Relaxed structures from a DFT study of O on C's site at the extrinsic stacking fault on (111) in SiC (F-43m)

They can include metastable forms and reference structures, such as a clean host or a free molecule. Learned potentials proposed many of the starting structures, and made any amorphous part.

A guest at one site (C119OSi120), relaxed in r2SCAN:
240
Lattice="9.2414 -5.3355 0 0 10.671 0 0 0 25.1666" pbc="T T T"
O 0.222 0.129 1.785
C 7.714 -2.695 1.877
C 3.089 0.006 1.874
C 6.16 -0.016 1.882
C 9.238 -0.002 1.88
C 7.699 2.625 1.865
C 1.55 2.673 1.874
C 4.61 2.662 1.872
C 3.066 5.343 1.882
C 6.122 5.355 1.865
C 1.523 8.029 1.877
C 4.617 8.002 1.88
Si 1.616 -0.905 2.515
Si 4.625 -0.899 2.512
Si 7.706 -0.896 2.514
Si 3.086 1.782 2.506
Si 6.143 1.777 2.522
Si 9.239 1.774 2.504
Si 0.024 1.852 2.515
Si 4.61 4.432 2.522
Si 1.533 4.455 2.512
Si 3.077 7.122 2.514
Si 6.156 7.114 2.504
Si 7.333 4.234 2.661
C 9.237 -3.582 4.368
C 4.611 -0.895 4.394
C 7.694 -0.898 4.394
C 3.074 1.775 4.395
C 6.151 1.759 4.405
C 9.232 1.777 4.392
C 1.53 4.441 4.394
C 4.599 4.448 4.405
C 7.693 4.442 4.445
C 3.069 7.113 4.394
C 6.155 7.107 4.392
C 1.516 9.791 4.368
Si 6.152 -1.782 5.024
Si 9.232 -1.784 5.01
Si 1.535 0.886 5.024
Si 4.615 0.879 5.031
Si 7.69 0.879 5.027
Si 6.133 3.541 5.021
Si 3.068 3.557 5.031
Si 9.233 3.554 5.028
Si 1.533 6.219 5.024
Si 4.606 6.22 5.027
Si 7.694 6.219 5.028
Si 3.071 8.888 5.01
C 6.151 -1.783 6.909
C 9.232 -1.79 6.901
C 1.53 0.884 6.906
C 4.609 0.883 6.914
C 7.694 0.883 6.911
C 3.069 3.55 6.914
C 6.144 3.547 6.918
C 9.234 3.551 6.909
C 1.531 6.219 6.909
C 4.612 6.222 6.911
C 7.692 6.222 6.909
C 3.066 8.89 6.901
Si 7.69 -2.673 7.537
Si 3.071 -0.004 7.538
Si 6.152 -0.004 7.535
Si 9.233 -0.006 7.535
Si 1.531 2.662 7.538
Si 4.608 2.661 7.545
Si 7.69 2.661 7.537
Si 3.072 5.33 7.535
Si 6.15 5.329 7.537
Si 9.231 5.33 7.532
Si 1.529 7.996 7.537
Si 4.611 8 7.535
C 7.694 -2.671 9.424
C 3.071 -0.005 9.424
C 6.154 -0.004 9.424
C 9.235 -0.006 9.423
C 1.531 2.662 9.424
C 4.611 2.662 9.43
C 7.694 2.664 9.424
C 3.073 5.331 9.424
C 6.154 5.332 9.424
C 9.234 5.331 9.422
C 1.533 7.999 9.424
C 4.611 8.001 9.423
Si 9.233 -3.561 10.056
Si 4.613 -0.892 10.056
Si 7.694 -0.893 10.056
Si 3.072 1.774 10.058
Si 6.154 1.775 10.057
Si 9.234 1.774 10.054
Si 1.533 4.442 10.056
Si 4.614 4.442 10.057
Si 7.694 4.442 10.056
Si 3.073 7.11 10.056
Si 6.153 7.111 10.054
Si 1.532 9.777 10.056
C 7.696 -0.892 11.95
C 9.237 1.775 11.949
C 7.696 4.444 11.95
C 3.076 7.111 11.95
C 6.156 7.112 11.949
C 9.236 -3.56 11.95
C 4.616 -0.891 11.95
C 3.074 1.775 11.951
C 6.156 1.776 11.951
C 1.536 4.443 11.95
C 4.616 4.444 11.951
C 1.535 9.779 11.95
Si 7.696 -2.67 12.575
Si 3.075 -0.003 12.576
Si 6.157 -0.002 12.575
Si 9.237 -0.002 12.575
Si 1.535 2.665 12.576
Si 4.616 2.665 12.575
Si 7.697 2.665 12.574
Si 3.076 5.333 12.575
Si 6.157 5.334 12.574
Si 9.237 5.333 12.575
Si 1.536 8.001 12.575
Si 4.616 8.001 12.575
C 7.699 -2.669 14.463
C 3.078 -0.001 14.463
C 6.159 -0.001 14.463
C 9.239 -0.001 14.463
C 1.538 2.667 14.463
C 4.619 2.667 14.463
C 7.7 2.667 14.462
C 3.078 5.335 14.463
C 6.159 5.335 14.462
C 9.239 5.335 14.463
C 1.538 8.002 14.463
C 4.619 8.002 14.463
Si 6.159 -1.779 15.095
Si 9.24 -1.779 15.095
Si 1.539 0.889 15.095
Si 4.619 0.888 15.095
Si 7.7 0.889 15.095
Si 3.079 3.556 15.095
Si 6.16 3.557 15.094
Si 9.24 3.556 15.095
Si 1.539 6.224 15.095
Si 4.619 6.224 15.095
Si 7.7 6.224 15.095
Si 3.079 8.891 15.095
C 7.703 -4.445 16.989
C 3.082 -1.778 16.99
C 6.162 -1.778 16.989
C 1.541 0.89 16.989
C 4.622 0.89 16.988
C 7.702 0.89 16.989
C 0.001 3.559 16.99
C 3.081 3.558 16.988
C 6.162 3.558 16.988
C 1.541 6.226 16.989
C 4.622 6.225 16.989
C 0.001 8.894 16.989
Si 4.623 -2.667 17.615
Si 7.702 -2.667 17.614
Si 0.002 0.001 17.614
Si 3.082 0.001 17.614
Si 6.162 0.001 17.614
Si 1.542 2.669 17.614
Si 4.622 2.669 17.613
Si 7.703 2.669 17.614
Si 0.001 5.338 17.615
Si 3.082 5.336 17.614
Si 6.163 5.337 17.614
Si 1.542 8.004 17.614
C 4.626 -2.667 19.504
C 7.705 -2.665 19.503
C 0.004 0.002 19.503
C 3.085 0.002 19.502
C 6.165 0.003 19.502
C 1.544 2.671 19.502
C 4.625 2.67 19.5
C 7.705 2.671 19.503
C 0.003 5.34 19.504
C 3.084 5.338 19.502
C 6.166 5.338 19.503
C 1.544 8.006 19.503
Si 6.168 -3.556 20.133
Si 1.545 -0.887 20.129
Si 4.625 -0.888 20.129
Si 7.705 -0.886 20.13
Si 0.004 1.782 20.129
Si 3.086 1.782 20.127
Si 6.165 1.782 20.128
Si 1.544 4.45 20.129
Si 4.626 4.448 20.128
Si 7.705 4.449 20.13
Si 0.004 7.12 20.133
Si 3.085 7.117 20.13
C 6.172 -3.557 22.027
C 1.548 -0.885 22.019
C 4.628 -0.887 22.018
C 7.707 -0.885 22.017
C 0.007 1.783 22.019
C 3.09 1.784 22.015
C 6.167 1.783 22.016
C 4.628 4.45 22.016
C 7.706 4.449 22.021
C 1.545 4.452 22.018
C 0.006 7.124 22.027
C 3.087 7.118 22.017
Si 7.717 -4.448 22.649
Si 3.089 -1.776 22.643
Si 6.169 -1.774 22.646
Si 1.55 0.895 22.634
Si 4.631 0.891 22.642
Si 7.704 0.893 22.645
Si 0.006 3.564 22.643
Si 3.087 3.565 22.642
Si 6.165 3.56 22.645
Si 1.548 6.23 22.646
Si 4.625 6.226 22.645
Si 0.006 8.907 22.649
C 3.087 -1.776 24.533
C 6.169 -1.778 24.534
C 1.561 0.901 24.528
C 4.632 0.892 24.529
C 7.706 0.894 24.531
C 0.006 3.562 24.533
C 3.088 3.566 24.529
C 6.168 3.561 24.536
C 1.544 6.232 24.534
C 4.627 6.227 24.531
C 7.723 -4.451 24.56
C 0.007 8.914 24.56
Si 0.036 0.021 25.089
Si 4.631 -2.67 25.162
Si 7.705 -2.664 25.159
Si 3.1 0.005 25.153
Si 6.168 0.001 25.161
Si 1.554 2.682 25.153
Si 4.621 2.668 25.159
Si 7.706 2.666 25.16
Si 0.003 5.346 25.162
Si 3.085 5.341 25.161
Si 6.162 5.341 25.16
Si 1.545 8.005 25.159

A guest at one site (C119OSi120), relaxed in r2SCAN:
240
Lattice="9.2414 -5.3355 0 0 10.671 0 0 0 25.1666" pbc="T T T"
O 0.001 10.412 1.788
C 4.622 -2.667 1.88
C 7.663 -2.646 1.865
C 3.05 0 1.877
C 6.149 0.007 1.882
C 1.577 2.688 1.866
C 4.621 2.669 1.88
C 7.702 2.655 1.874
C 0.001 5.344 1.873
C 3.093 5.343 1.882
C 6.194 5.334 1.877
C 1.54 7.989 1.873
Si 6.159 -3.556 2.505
Si 4.613 -0.892 2.514
Si 7.708 -0.875 2.522
Si 3.083 1.78 2.505
Si 6.151 1.778 2.512
Si 4.629 4.443 2.513
Si 7.653 4.385 2.517
Si 1.535 4.46 2.522
Si 0 7.105 2.504
Si 3.091 7.114 2.512
Si 1.594 9.718 2.517
Si 9.24 -3.143 2.655
C 6.165 -3.551 4.392
C 1.522 -0.876 4.37
C 4.617 -0.881 4.394
C 7.691 -0.874 4.405
C 0.001 1.786 4.442
C 3.078 1.784 4.392
C 6.161 1.787 4.395
C 1.552 4.462 4.405
C 4.625 4.455 4.394
C 7.721 4.46 4.369
C 0.001 7.119 4.394
C 3.081 7.122 4.395
Si 7.704 -4.441 5.027
Si 3.081 -1.772 5.01
Si 6.159 -1.767 5.027
Si 1.539 0.895 5.028
Si 4.623 0.896 5.024
Si 7.696 0.897 5.03
Si 0.001 3.586 5.021
Si 3.084 3.568 5.027
Si 6.162 3.564 5.011
Si 1.546 6.233 5.03
Si 4.621 6.232 5.024
Si 0.001 8.896 5.025
C 7.7 -4.44 6.909
C 3.076 -1.768 6.902
C 6.159 -1.773 6.911
C 1.542 0.896 6.909
C 4.622 0.897 6.909
C 7.702 0.899 6.914
C 0 3.573 6.917
C 3.083 3.563 6.911
C 6.167 3.568 6.902
C 1.54 6.235 6.914
C 4.621 6.232 6.909
C 0.001 8.901 6.906
Si 4.62 -2.661 7.535
Si 7.701 -2.658 7.537
Si 0 0.008 7.532
Si 3.082 0.009 7.537
Si 6.162 0.006 7.535
Si 1.541 2.677 7.537
Si 4.623 2.675 7.535
Si 7.703 2.675 7.538
Si 0 5.347 7.545
Si 3.08 5.342 7.536
Si 6.161 5.345 7.537
Si 1.539 8.011 7.537
C 4.619 -2.662 9.423
C 7.701 -2.663 9.424
C 0 0.005 9.422
C 3.081 0.005 9.424
C 6.161 0.005 9.424
C 1.541 2.673 9.424
C 4.623 2.673 9.423
C 7.702 2.675 9.424
C 0 5.343 9.43
C 3.081 5.34 9.424
C 6.161 5.34 9.424
C 1.54 8.01 9.424
Si 6.161 -3.552 10.054
Si 1.541 -0.883 10.056
Si 4.621 -0.885 10.056
Si 7.702 -0.885 10.057
Si 0 1.783 10.056
Si 3.082 1.784 10.054
Si 6.162 1.783 10.056
Si 1.54 4.451 10.057
Si 4.621 4.451 10.056
Si 7.702 4.452 10.056
Si 0 7.121 10.058
Si 3.08 7.119 10.056
C 6.161 -3.555 11.949
C 0 1.781 11.95
C 3.082 1.781 11.949
C 1.541 -0.886 11.95
C 4.621 -0.887 11.95
C 7.701 -0.887 11.951
C 6.162 1.781 11.95
C 1.541 4.448 11.951
C 4.621 4.448 11.95
C 7.702 4.449 11.95
C 0 7.118 11.951
C 3.08 7.116 11.95
Si 4.621 -2.666 12.575
Si 7.701 -2.666 12.575
Si 0 0.002 12.575
Si 3.081 0.002 12.575
Si 6.161 0.002 12.575
Si 1.541 2.669 12.575
Si 4.621 2.669 12.575
Si 7.702 2.67 12.576
Si 0 5.338 12.575
Si 3.081 5.337 12.575
Si 6.161 5.337 12.575
Si 1.541 8.006 12.576
C 4.621 -2.669 14.463
C 7.701 -2.669 14.462
C 0 -0.001 14.463
C 3.081 -0.001 14.463
C 6.161 -0.001 14.463
C 1.541 2.666 14.462
C 4.621 2.667 14.463
C 7.701 2.667 14.463
C 0 5.335 14.463
C 3.081 5.334 14.463
C 6.161 5.334 14.463
C 1.541 8.003 14.463
Si 3.081 -1.78 15.096
Si 6.161 -1.78 15.095
Si 1.541 0.888 15.095
Si 4.621 0.888 15.095
Si 7.701 0.888 15.095
Si 0 3.555 15.095
Si 3.081 3.555 15.095
Si 6.161 3.556 15.096
Si 1.541 6.223 15.095
Si 4.621 6.223 15.095
Si 7.702 6.223 15.095
Si 0 8.891 15.095
C 6.162 -1.783 16.989
C 1.541 0.885 16.989
C 4.621 0.885 16.989
C 7.701 0.885 16.988
C 0 3.552 16.989
C 3.08 3.553 16.989
C 6.161 3.553 16.99
C 1.541 6.22 16.988
C 4.621 6.22 16.989
C 7.702 6.22 16.989
C 0 8.888 16.989
C 3.082 8.888 16.99
Si 7.702 -2.673 17.614
Si 3.081 -0.005 17.614
Si 6.161 -0.005 17.614
Si 1.541 2.662 17.614
Si 4.62 2.662 17.615
Si 7.701 2.663 17.614
Si 0 5.331 17.613
Si 3.081 5.331 17.614
Si 6.161 5.331 17.614
Si 1.541 7.998 17.614
Si 4.622 7.998 17.615
Si 0 10.666 17.614
C 7.702 -2.676 19.503
C 3.081 -0.008 19.503
C 6.162 -0.007 19.502
C 1.54 2.66 19.503
C 4.619 2.659 19.504
C 7.701 2.66 19.502
C 0 5.328 19.5
C 3.081 5.328 19.502
C 6.161 5.328 19.503
C 1.541 7.996 19.502
C 4.623 7.995 19.504
C 0 10.663 19.503
Si 4.621 -0.897 20.13
Si 7.702 -0.898 20.129
Si 0 1.771 20.13
Si 3.078 1.769 20.133
Si 6.16 1.771 20.129
Si 1.54 4.438 20.129
Si 4.621 4.438 20.13
Si 7.701 4.438 20.129
Si 0 7.105 20.127
Si 3.082 7.106 20.129
Si 6.164 7.105 20.133
Si 1.542 9.774 20.129
C 4.621 -0.899 22.018
C 7.702 -0.9 22.016
C 0 1.77 22.022
C 3.075 1.766 22.026
C 6.159 1.769 22.018
C 1.54 4.436 22.016
C 4.621 4.436 22.018
C 7.701 4.435 22.019
C 0 7.101 22.016
C 3.083 7.104 22.018
C 6.167 7.102 22.027
C 1.541 9.77 22.019
Si 6.163 -1.786 22.645
Si 1.531 0.874 22.649
Si 4.621 0.878 22.646
Si 7.698 0.876 22.642
Si 0.001 3.549 22.645
Si 3.079 3.549 22.645
Si 6.159 3.546 22.643
Si 1.544 6.212 22.642
Si 4.622 6.213 22.646
Si 7.711 6.21 22.649
Si 0.001 8.878 22.635
Si 3.083 8.881 22.644
C 6.162 -1.788 24.531
C 4.617 0.879 24.534
C 7.698 0.875 24.528
C 0.001 3.547 24.537
C 3.08 3.548 24.531
C 6.161 3.546 24.533
C 1.544 6.211 24.528
C 4.625 6.215 24.534
C 0 8.867 24.529
C 3.082 8.882 24.534
C 1.526 0.87 24.56
C 7.716 6.205 24.56
Si 0.001 10.628 25.089
Si 7.697 -2.674 25.16
Si 3.083 -0.008 25.159
Si 6.159 -0.01 25.16
Si 7.697 2.645 25.154
Si 1.545 2.661 25.16
Si 4.614 2.657 25.162
Si 0.001 5.334 25.159
Si 3.083 5.326 25.16
Si 6.16 5.326 25.159
Si 1.545 7.98 25.153
Si 4.628 7.993 25.162
